Relaxed surfaces of CuSn2Rh3 (P-3m1)

Miller indices refer to the conventional cell with roughly a = 4.5 Å, c = 5.5 Å. A slab's termination, or an adsorbate's site, needn't be the most stable one. Unless it was free, the lattice is the bulk crystal's, which may come from another functional.

A (0001) slab (4 Cu, 12 Rh and 8 Sn atoms), relaxed in RPBE:
24
Lattice="4.4929 0 0 0 7.782 0 0 0 25.4555" pbc="T T F"
Rh 0 7.772 7.611
Sn 2.246 1.341 8.098
Sn 0 5.18 8.177
Rh 0 2.626 9.027
Rh 2.246 6.487 9.077
Cu 2.246 3.88 9.837
Cu 0 0.021 10.091
Rh 0 5.176 10.944
Rh 2.246 1.316 10.997
Sn 0 2.594 11.657
Sn 2.246 6.491 11.673
Rh 2.246 3.914 12.691
Rh 0 7.759 12.764
Sn 2.246 1.297 13.798
Sn 0 5.182 13.782
Rh 0 2.575 14.459
Rh 2.246 6.497 14.512
Cu 2.246 3.87 15.365
Cu 0 0.011 15.618
Rh 2.246 1.265 16.429
Rh 0 5.186 16.379
Sn 2.246 6.493 17.278
Sn 0 2.55 17.358
Rh 2.246 3.902 17.845

A (0001) slab with C added as an adsorbate (1 C, 8 Cu, 24 Rh and 16 Sn atoms), relaxed in RPBE with the first 34 atoms held:
49
Lattice="4.4929 7.782 0 -4.4929 7.782 0 0 0 25.4555" pbc="T T F"
Rh 0 7.772 6.361
Rh 0 15.554 6.361
Sn -2.246 9.123 6.848
Sn 2.246 9.123 6.848
Sn 0 5.18 6.927
Sn 0 12.962 6.927
Rh 0 2.626 7.777
Rh -2.246 6.487 7.827
Rh 2.246 6.487 7.827
Rh 0 10.408 7.777
Cu -2.246 11.662 8.587
Cu 2.246 11.662 8.587
Cu 0 0.021 8.841
Cu 0 7.803 8.841
Rh 0 5.176 9.694
Rh -2.246 9.098 9.747
Rh 2.246 9.098 9.747
Rh 0 12.958 9.694
Sn 0 2.594 10.407
Sn -2.246 6.491 10.423
Sn 2.246 6.491 10.423
Sn 0 10.376 10.407
Rh -2.246 3.914 11.441
Rh 2.246 3.914 11.441
Rh 0 7.759 11.514
Rh 0 15.541 11.514
Sn 0 5.182 12.532
Sn -2.246 9.079 12.548
Sn 2.246 9.079 12.548
Sn 0 12.964 12.532
Rh 0 2.575 13.209
Rh 0 10.357 13.209
Rh -2.246 6.497 13.262
Rh 2.246 6.497 13.262
Cu -2.25 11.663 14.131
Cu 2.25 11.663 14.131
Cu 0 15.538 14.235
Cu 0 7.897 14.303
Rh 0 5.477 15.164
Rh -2.153 9.111 15.222
Rh 2.153 9.111 15.222
Rh 0 12.918 15.191
Sn -2.399 6.594 16.02
Sn 2.399 6.594 16.02
Sn 0 1.993 16.109
Sn 0 10.424 16.14
Rh -1.847 4.011 16.641
Rh 1.847 4.011 16.641
C 0 4.318 16.793

A (0001) slab (8 Cu, 24 Rh and 16 Sn atoms), relaxed in RPBE with the first 34 atoms held:
48
Lattice="4.4929 7.782 0 -4.4929 7.782 0 0 0 25.4555" pbc="T T F"
Rh 0 7.772 6.361
Rh 0 15.554 6.361
Sn -2.246 9.123 6.848
Sn 2.246 9.123 6.848
Sn 0 5.18 6.927
Sn 0 12.962 6.927
Rh 0 2.626 7.777
Rh -2.246 6.487 7.827
Rh 2.246 6.487 7.827
Rh 0 10.408 7.777
Cu -2.246 11.662 8.587
Cu 2.246 11.662 8.587
Cu 0 0.021 8.841
Cu 0 7.803 8.841
Rh 0 5.176 9.694
Rh -2.246 9.098 9.747
Rh 2.246 9.098 9.747
Rh 0 12.958 9.694
Sn 0 2.594 10.407
Sn -2.246 6.491 10.423
Sn 2.246 6.491 10.423
Sn 0 10.376 10.407
Rh -2.246 3.914 11.441
Rh 2.246 3.914 11.441
Rh 0 7.759 11.514
Rh 0 15.541 11.514
Sn 0 5.182 12.532
Sn -2.246 9.079 12.548
Sn 2.246 9.079 12.548
Sn 0 12.964 12.532
Rh 0 2.575 13.209
Rh 0 10.357 13.209
Rh -2.246 6.497 13.262
Rh 2.246 6.497 13.262
Cu -2.246 11.647 14.115
Cu 2.246 11.647 14.115
Cu 0 0.005 14.368
Cu 0 7.788 14.367
Rh 0 5.181 15.129
Rh 0 12.963 15.128
Rh -2.247 9.038 15.181
Rh 2.247 9.038 15.181
Sn -2.246 6.485 16.032
Sn 2.246 6.485 16.032
Sn 0 2.545 16.111
Sn 0 10.327 16.112
Rh -2.246 3.894 16.593
Rh 2.246 3.894 16.593
